Relaxed structures: Fm-3m CaTe(100) on Ia-3 Sc2O3(100)

5 cells of CaTe(100) on 1 of Sc2O3(100), with [031] along [001]; the film is strained by −2.1% and −2.1% in the plane and +0.9% along its normal. The learned potential PET-MAD placed the film on the substrate, for up to three pairs of terminations. DFT then relaxed up to 6 Å on each side of the interface, with the rest of the substrate held and the rest of the film rigid, and the same atoms of each slab alone.

The interface (30 Ca, 96 O, 64 Sc and 30 Te atoms), relaxed in r2SCAN+rVV10:
220
Lattice="9.8413 0 0 0 9.8413 0 0 0 53.76" pbc="T T F"
O 8.388 6.138 7.419
Sc 4.569 7.184 8.609
Sc 9.37 7.322 8.582
Sc 7.641 4.934 8.797
Sc 2.415 0.118 8.938
O 1.343 8.156 9.131
O 3.66 1.528 9.424
O 6.145 6.564 9.401
O 8.879 3.501 9.487
O 3.496 5.941 9.52
O 6.584 0.968 9.616
O 3.908 8.7 9.634
O 8.446 8.693 9.581
O 6.215 3.91 9.878
O 1.175 1.056 10.035
O 8.749 6.106 10.076
Sc 5.095 0.454 10.63
Sc 7.415 2.397 10.591
Sc 5.031 5.153 10.822
Sc 2.434 7.289 10.811
Sc 2.573 2.319 10.919
Sc 7.355 7.495 10.883
Sc 9.763 9.535 10.87
Sc 9.694 4.529 10.98
O 1.097 6.072 11.733
O 8.801 1.177 11.795
O 3.891 3.724 11.763
O 5.934 8.697 11.762
O 1.532 8.728 12.041
O 3.427 1.044 12.13
O 1.197 3.401 12.091
O 6.449 6.015 12.114
O 6.106 1.559 12.191
O 8.313 3.835 12.177
O 3.746 6.428 12.185
O 8.649 8.365 12.275
Sc 7.33 0.061 12.926
Sc 2.495 4.914 12.912
Sc 4.619 2.433 13.276
Sc 9.478 2.442 13.278
Sc 0.35 7.385 13.276
Sc 5.262 7.389 13.257
Sc 7.369 4.925 13.635
Sc 2.473 9.826 13.613
O 1.17 1.522 14.329
O 6.091 3.399 14.329
O 8.671 6.442 14.329
O 3.75 8.32 14.329
O 8.32 1.066 14.433
O 3.399 3.855 14.433
O 1.522 5.987 14.433
O 6.442 8.775 14.433
O 3.855 1.17 14.784
O 8.775 3.75 14.784
O 5.987 6.091 14.784
O 1.066 8.671 14.784
Sc 0 0.351 15.723
Sc 2.46 2.46 15.723
Sc 7.381 2.46 15.723
Sc 4.921 4.57 15.723
Sc 0 5.272 15.723
Sc 2.46 7.381 15.723
Sc 7.381 7.381 15.723
Sc 4.921 9.49 15.723
O 5.987 1.17 16.662
O 1.066 3.75 16.662
O 3.855 6.091 16.662
O 8.775 8.671 16.662
O 1.522 1.066 17.013
O 6.442 3.855 17.013
O 8.32 5.987 17.013
O 3.399 8.775 17.013
O 8.671 1.522 17.118
O 3.75 3.399 17.118
O 1.17 6.442 17.118
O 6.091 8.32 17.118
Sc 7.381 0 17.832
Sc 2.46 4.921 17.832
Sc 0.351 2.46 18.184
Sc 5.272 2.46 18.184
Sc 4.57 7.381 18.184
Sc 9.49 7.381 18.184
Sc 2.46 0 18.535
Sc 7.381 4.921 18.535
O 3.75 1.522 19.25
O 8.671 3.399 19.25
O 6.091 6.442 19.25
O 1.17 8.32 19.25
O 6.442 1.066 19.354
O 1.522 3.855 19.354
O 3.399 5.987 19.354
O 8.32 8.775 19.354
O 1.066 1.17 19.705
O 5.987 3.75 19.705
O 8.775 6.091 19.705
O 3.855 8.671 19.705
Sc 4.921 0.351 20.644
Sc 2.46 2.46 20.644
Sc 7.381 2.46 20.644
Sc 0 4.57 20.644
Sc 4.921 5.272 20.644
Sc 2.46 7.381 20.644
Sc 7.381 7.381 20.644
Sc 0 9.49 20.644
O 8.775 1.17 21.583
O 3.855 3.75 21.583
O 1.066 6.091 21.583
O 5.987 8.671 21.583
O 3.399 1.066 21.934
O 8.32 3.855 21.934
O 6.442 5.987 21.934
O 1.522 8.775 21.934
O 6.091 1.522 22.038
O 1.17 3.399 22.038
O 3.75 6.442 22.038
O 8.671 8.32 22.038
Sc 7.373 0.031 22.733
Sc 2.478 4.901 22.728
Sc 4.559 2.453 23.117
Sc 9.49 2.462 23.107
Sc 0.369 7.413 23.1
Sc 5.236 7.4 23.085
Sc 7.36 4.914 23.457
Sc 2.469 9.829 23.47
O 6.077 3.421 24.101
O 1.188 1.52 24.175
O 1.571 6 24.198
O 3.741 8.311 24.199
O 6.391 8.827 24.221
O 8.314 1.093 24.254
O 3.378 3.822 24.297
O 8.688 6.427 24.264
O 3.868 1.152 24.648
O 8.759 3.757 24.613
O 5.966 6.125 24.6
O 1.069 8.684 24.613
Sc 0.171 5.26 25.391
Sc 7.332 7.55 25.391
Sc 9.838 0.368 25.531
Sc 7.347 2.492 25.539
Sc 2.49 2.394 25.611
Sc 4.878 4.637 25.558
Sc 2.486 7.375 25.647
Sc 4.815 9.45 25.687
O 8.655 8.778 26.303
O 1.088 3.724 26.368
O 6.01 1.138 26.595
O 3.775 5.999 26.596
O 6.366 3.866 26.699
O 1.04 6.403 26.811
O 6.132 8.271 26.838
O 1.414 1.067 26.937
O 3.364 8.697 26.901
O 8.592 1.608 27.013
O 3.673 3.325 27.107
Sc 7.428 9.688 27.523
Sc 2.24 4.993 27.62
Sc 0.344 2.464 27.907
Sc 5.346 2.625 27.868
Ca 4.896 7.277 28.343
Ca 1.907 9.214 28.519
O 1.099 4.019 28.998
Te 4.505 0.589 29.851
Te 7.924 8.097 29.897
Te 6.474 4.142 30.103
Ca 9.516 5.368 30.18
Te 2.631 6.551 30.263
Ca 2.841 3.338 30.495
Te 0.51 1.3 30.558
Ca 7.351 1.224 30.783
Te 9.383 5.097 33.344
Ca 4.326 0.156 33.508
Te 3.413 3.174 33.517
Ca 6.364 4.231 33.456
Ca 2.502 6.193 33.549
Ca 8.343 8.065 33.473
Ca 0.472 2.099 33.628
Te 5.424 7.132 33.552
Te 1.43 9.027 33.648
Te 7.294 1.206 33.701
Te 4.403 0.21 36.745
Ca 7.355 1.194 36.745
Te 0.466 2.178 36.745
Ca 3.418 3.162 36.745
Te 6.371 4.146 36.745
Ca 9.323 5.13 36.745
Te 2.434 6.115 36.745
Ca 5.387 7.099 36.745
Te 8.339 8.083 36.745
Ca 1.45 9.067 36.745
Ca 4.403 0.21 39.954
Te 7.355 1.194 39.954
Ca 0.466 2.178 39.954
Te 3.418 3.162 39.954
Ca 6.371 4.146 39.954
Te 9.323 5.13 39.954
Ca 2.434 6.115 39.954
Te 5.387 7.099 39.954
Ca 8.339 8.083 39.954
Te 1.45 9.067 39.954
Te 4.408 0.209 43.125
Te 0.472 2.177 43.125
Te 6.377 4.146 43.125
Te 2.44 6.114 43.125
Te 8.345 8.082 43.125
Ca 7.362 1.193 43.182
Ca 3.426 3.162 43.182
Ca 9.33 5.13 43.182
Ca 5.394 7.098 43.182
Ca 1.457 9.066 43.182
Ca 4.411 0.21 46.234
Ca 0.474 2.178 46.234
Ca 6.379 4.146 46.234
Ca 2.442 6.115 46.234
Ca 8.347 8.083 46.234
Te 7.363 1.194 46.415
Te 3.427 3.162 46.415
Te 9.332 5.13 46.415
Te 5.395 7.099 46.415
Te 1.459 9.067 46.415

The strained slab of Fm-3m CaTe(100) alone (30 Ca and 30 Te atoms), relaxed in r2SCAN+rVV10:
60
Lattice="9.8413 0 0 0 9.8413 0 0 0 30.24" pbc="T T F"
Te 4.392 0.23 7.056
Te 0.456 2.198 7.056
Te 6.361 4.167 7.056
Te 2.424 6.135 7.056
Te 8.329 8.103 7.056
Ca 7.346 1.213 7.237
Ca 3.409 3.181 7.237
Ca 9.314 5.149 7.237
Ca 5.377 7.117 7.237
Ca 1.441 9.086 7.237
Ca 4.394 0.229 10.288
Te 7.346 1.215 10.345
Ca 0.458 2.197 10.288
Te 3.409 3.183 10.345
Ca 6.363 4.165 10.288
Te 9.314 5.151 10.345
Ca 2.426 6.134 10.288
Te 5.378 7.12 10.345
Ca 8.331 8.102 10.288
Te 1.441 9.088 10.345
Te 4.394 0.229 13.514
Ca 7.346 1.213 13.514
Te 0.457 2.197 13.514
Ca 3.41 3.181 13.514
Te 6.362 4.165 13.514
Ca 9.315 5.149 13.514
Te 2.426 6.134 13.514
Ca 5.378 7.118 13.514
Te 8.331 8.102 13.514
Ca 1.442 9.086 13.514
Ca 4.394 0.229 16.723
Te 7.346 1.213 16.723
Ca 0.457 2.197 16.723
Te 3.41 3.181 16.723
Ca 6.362 4.165 16.723
Te 9.315 5.149 16.723
Ca 2.426 6.134 16.723
Te 5.378 7.118 16.723
Ca 8.331 8.102 16.723
Te 1.442 9.086 16.723
Te 4.4 0.228 19.894
Te 0.463 2.196 19.894
Te 6.368 4.164 19.894
Te 2.432 6.133 19.894
Te 8.336 8.101 19.894
Ca 7.353 1.212 19.951
Ca 3.417 3.181 19.951
Ca 9.322 5.149 19.951
Ca 5.385 7.117 19.951
Ca 1.449 9.085 19.951
Ca 4.402 0.229 23.003
Ca 0.466 2.197 23.003
Ca 6.37 4.165 23.003
Ca 2.434 6.133 23.003
Ca 8.338 8.102 23.003
Te 7.355 1.213 23.184
Te 3.418 3.181 23.184
Te 9.323 5.149 23.184
Te 5.386 7.118 23.184
Te 1.45 9.086 23.184

The interface (30 Ca, 96 O, 64 Sc and 30 Te atoms), relaxed in r2SCAN+rVV10:
220
Lattice="9.8413 0 0 0 9.8413 0 0 0 53.76" pbc="T T F"
O 6.272 3.726 7.08
O 8.486 6.121 7.078
Sc 5.436 2.523 8.238
Sc 7.379 4.925 8.195
Sc 9.33 7.316 8.242
Sc 2.461 0.001 8.648
O 3.631 1.706 8.927
O 1.294 8.139 8.925
O 6.395 1.089 9.228
O 8.736 3.509 9.234
O 6.023 6.335 9.233
O 8.369 8.752 9.229
O 1.22 0.989 9.734
O 8.712 6.167 9.75
O 3.703 8.853 9.735
O 6.046 3.674 9.75
Sc 7.507 2.391 10.401
Sc 7.256 7.45 10.402
Sc 5.036 0.363 10.506
Sc 9.727 9.479 10.507
Sc 2.496 2.328 10.6
Sc 9.573 4.614 10.621
Sc 5.191 5.227 10.622
Sc 2.428 7.515 10.601
O 3.816 3.744 11.426
O 1.106 6.099 11.426
O 8.817 1.152 11.484
O 5.946 8.691 11.485
O 1.144 3.413 11.736
O 3.778 6.429 11.736
O 3.425 1.072 11.807
O 1.496 8.77 11.807
O 6.117 1.499 11.935
O 8.262 3.804 11.888
O 6.502 6.04 11.887
O 8.647 8.345 11.935
Sc 7.38 0 12.639
Sc 2.46 4.919 12.553
Sc 9.483 2.446 12.969
Sc 4.604 2.463 12.964
Sc 0.318 7.379 12.964
Sc 5.28 7.397 12.969
Sc 2.46 0 13.338
Sc 7.38 4.921 13.37
O 1.17 1.522 14.029
O 6.091 3.399 14.029
O 8.671 6.442 14.029
O 3.75 8.32 14.029
O 8.32 1.066 14.133
O 3.399 3.855 14.133
O 1.522 5.987 14.133
O 6.442 8.775 14.133
O 3.855 1.17 14.485
O 8.775 3.75 14.485
O 5.987 6.091 14.485
O 1.066 8.671 14.485
Sc 0 0.351 15.423
Sc 2.46 2.46 15.423
Sc 7.381 2.46 15.423
Sc 4.921 4.57 15.423
Sc 0 5.272 15.423
Sc 2.46 7.381 15.423
Sc 7.381 7.381 15.423
Sc 4.921 9.49 15.423
O 5.987 1.17 16.362
O 1.066 3.75 16.362
O 3.855 6.091 16.362
O 8.775 8.671 16.362
O 1.522 1.066 16.713
O 6.442 3.855 16.713
O 8.32 5.987 16.713
O 3.399 8.775 16.713
O 8.671 1.522 16.818
O 3.75 3.399 16.818
O 1.17 6.442 16.818
O 6.091 8.32 16.818
Sc 7.381 0 17.533
Sc 2.46 4.921 17.533
Sc 0.351 2.46 17.884
Sc 5.272 2.46 17.884
Sc 4.57 7.381 17.884
Sc 9.49 7.381 17.884
Sc 2.46 0 18.235
Sc 7.381 4.921 18.235
O 3.75 1.522 18.95
O 8.671 3.399 18.95
O 6.091 6.442 18.95
O 1.17 8.32 18.95
O 6.442 1.066 19.054
O 1.522 3.855 19.054
O 3.399 5.987 19.054
O 8.32 8.775 19.054
O 1.066 1.17 19.405
O 5.987 3.75 19.405
O 8.775 6.091 19.405
O 3.855 8.671 19.405
Sc 4.921 0.351 20.344
Sc 2.46 2.46 20.344
Sc 7.381 2.46 20.344
Sc 0 4.57 20.344
Sc 4.921 5.272 20.344
Sc 2.46 7.381 20.344
Sc 7.381 7.381 20.344
Sc 0 9.49 20.344
O 8.775 1.17 21.283
O 3.855 3.75 21.283
O 1.066 6.091 21.283
O 5.987 8.671 21.283
O 3.399 1.066 21.634
O 8.32 3.855 21.634
O 6.442 5.987 21.634
O 1.522 8.775 21.634
O 6.091 1.522 21.738
O 1.17 3.399 21.738
O 3.75 6.442 21.738
O 8.671 8.32 21.738
Sc 7.382 0.001 22.411
Sc 2.46 4.921 22.399
Sc 4.559 2.444 22.805
Sc 9.522 2.46 22.815
Sc 0.362 7.397 22.805
Sc 5.24 7.382 22.811
Sc 2.458 0.002 23.149
Sc 7.383 4.921 23.219
O 8.341 1.044 23.943
O 1.189 1.503 23.859
O 3.341 3.815 23.889
O 1.58 6.027 23.89
O 3.73 8.341 23.852
O 6.422 8.8 23.935
O 6.053 3.419 24.02
O 8.713 6.422 24.019
O 3.898 1.155 24.297
O 8.733 3.732 24.341
O 6.034 6.111 24.337
O 1.018 8.69 24.299
Sc 4.67 4.62 25.145
Sc 7.377 7.565 25.144
Sc 7.391 2.282 25.154
Sc 0.256 5.224 25.151
Sc 0.07 0.357 25.303
Sc 4.849 9.484 25.291
Sc 2.561 2.387 25.363
Sc 2.358 7.457 25.361
O 1.12 3.668 26.032
O 3.803 6.177 26.023
O 6.141 1.001 26.122
O 8.616 8.842 26.134
O 3.794 3.518 26.535
O 1.136 6.325 26.54
O 1.474 1.101 26.577
O 3.442 8.748 26.568
O 8.601 1.683 26.692
O 6.151 8.163 26.661
Sc 7.368 9.84 27.267
Sc 2.475 4.922 27.443
Sc 0.437 2.456 27.549
Sc 4.49 7.395 27.533
O 1.182 3.908 28.64
O 3.795 5.928 28.633
Te 5.569 8.948 30.075
Te 9.336 0.957 30.175
Te 7.443 4.949 30.51
Ca 2.526 0.028 30.616
Ca 0.642 4.063 30.684
Ca 4.4 5.818 30.665
Ca 6.448 2.074 30.775
Te 3.554 2.854 30.793
Te 1.498 7.038 30.791
Ca 8.447 7.824 30.768
Te 2.531 0.029 33.83
Ca 9.444 1.018 33.831
Ca 7.447 4.95 33.773
Te 6.502 1.964 33.865
Ca 3.518 2.984 33.862
Te 0.545 3.95 33.89
Te 4.509 5.954 33.88
Ca 1.537 6.918 33.862
Te 8.392 7.935 33.862
Ca 5.455 8.883 33.863
Ca 2.528 0.03 37.045
Te 9.417 1.015 37.045
Ca 6.465 1.999 37.045
Te 3.513 2.983 37.045
Ca 0.56 3.967 37.045
Te 7.449 4.951 37.045
Ca 4.497 5.935 37.045
Te 1.544 6.92 37.045
Ca 8.433 7.904 37.045
Te 5.481 8.888 37.045
Te 2.528 0.03 40.254
Ca 9.417 1.015 40.254
Te 6.465 1.999 40.254
Ca 3.513 2.983 40.254
Te 0.56 3.967 40.254
Ca 7.449 4.951 40.254
Te 4.497 5.935 40.254
Ca 1.544 6.92 40.254
Te 8.433 7.904 40.254
Ca 5.481 8.888 40.254
Te 9.423 1.016 43.425
Te 3.518 2.984 43.425
Te 7.455 4.952 43.425
Te 1.55 6.92 43.425
Te 5.487 8.889 43.425
Ca 2.535 0.031 43.482
Ca 6.472 2 43.482
Ca 0.567 3.968 43.482
Ca 4.504 5.936 43.482
Ca 8.44 7.904 43.482
Ca 9.425 1.015 46.533
Ca 3.521 2.983 46.533
Ca 7.457 4.951 46.533
Ca 1.552 6.92 46.533
Ca 5.489 8.888 46.533
Te 2.537 0.031 46.715
Te 6.473 1.999 46.715
Te 0.568 3.967 46.715
Te 4.505 5.936 46.715
Te 8.441 7.904 46.715
